Relaxed crystal structures

RhZnAl2 (P4/mmm), relaxed in r2SCAN:
{"group": "P4/mmm", "cell": {"a": 3.159, "c": 5.61}, "sites": [["Rh", "1a", 0, 0, 0], ["Zn", "1b", 0, 0, 0.5], ["Al", "2h", 0.5, 0.5, 0.2412]]}

RhZnAl2 (Cmme), relaxed in r2SCAN:
{"group": "Cmme", "cell": {"a": 5.327, "b": 7.839, "c": 5.315}, "sites": [["Rh", "4g", 0, 0.25, 0.2729], ["Zn", "4a", 0.25, 0, 0], ["Al", "4b", 0.25, 0, 0.5], ["Al", "4g", 0, 0.25, 0.7747]]}

LiRhAl2 (R-3m), relaxed in r2SCAN:
{"group": "R-3m", "cell": {"a": 4.246, "c": 20.92}, "sites": [["Al", "3a", 0, 0, 0], ["Al", "3b", 0, 0, 0.5], ["Li", "6c", 0, 0, 0.1214], ["Al", "6c", 0, 0, 0.2541], ["Rh", "6c", 0, 0, 0.3774]]}

RhPdAl2 (Pmma), relaxed in r2SCAN:
{"group": "Pmma", "cell": {"a": 4.301, "b": 2.957, "c": 8.63}, "sites": [["Rh", "2e", 0.25, 0, 0.1242], ["Pd", "2e", 0.25, 0, 0.6287], ["Al", "2f", 0.25, 0.5, 0.8805], ["Al", "2f", 0.25, 0.5, 0.371]]}

RhPdAl2 (R-3m), relaxed in r2SCAN:
{"group": "R-3m", "cell": {"a": 4.262, "c": 20.955}, "sites": [["Al", "3a", 0, 0, 0], ["Al", "3b", 0, 0, 0.5], ["Pd", "6c", 0, 0, 0.1232], ["Al", "6c", 0, 0, 0.2526], ["Rh", "6c", 0, 0, 0.3749]]}

RhAuAl2 (Cmme), relaxed in r2SCAN:
{"group": "Cmme", "cell": {"a": 5.336, "b": 8.203, "c": 5.366}, "sites": [["Rh", "4g", 0, 0.25, 0.3402], ["Au", "4a", 0.25, 0, 0], ["Al", "4b", 0.25, 0, 0.5], ["Al", "4g", 0, 0.25, 0.8106]]}

LiRhAl2 (Cmme), relaxed in r2SCAN:
{"group": "Cmme", "cell": {"a": 5.078, "b": 8.313, "c": 5.152}, "sites": [["Rh", "4g", 0, 0.25, 0.3152], ["Li", "4a", 0.25, 0, 0], ["Al", "4b", 0.25, 0, 0.5], ["Al", "4g", 0, 0.25, 0.8195]]}

LiRhAl2 (Cmme), relaxed in PBEsol:
{"group": "Cmme", "cell": {"a": 5.07, "b": 8.294, "c": 5.141}, "sites": [["Rh", "4g", 0, 0.25, 0.3158], ["Li", "4a", 0.25, 0, 0], ["Al", "4b", 0.25, 0, 0.5], ["Al", "4g", 0, 0.25, 0.8204]]}

LiRhAl2 (Cmcm), relaxed in r2SCAN:
{"group": "Cmcm", "cell": {"a": 5.946, "b": 8.513, "c": 4.27}, "sites": [["Rh", "4c", 0, 0.1278, 0.25], ["Li", "4c", 0, 0.634, 0.25], ["Al", "8g", 0.2546, 0.3748, 0.25]]}

RhZnAl2 (I4/mmm), relaxed in r2SCAN:
{"group": "I4/mmm", "cell": {"a": 4.078, "c": 13.297}, "sites": [["Rh", "4e", 0, 0, 0.1203], ["Zn", "4e", 0, 0, 0.3767], ["Al", "4c", 0, 0.5, 0], ["Al", "4d", 0, 0.5, 0.25]]}

RhGaAl2 (P63/mmc), relaxed in r2SCAN:
{"group": "P6_3/mmc", "cell": {"a": 4.267, "c": 7.742}, "sites": [["Rh", "2c", "1/3", "2/3", 0.25], ["Ga", "2b", 0, 0, 0.25], ["Al", "4f", "1/3", "2/3", 0.5788]]}
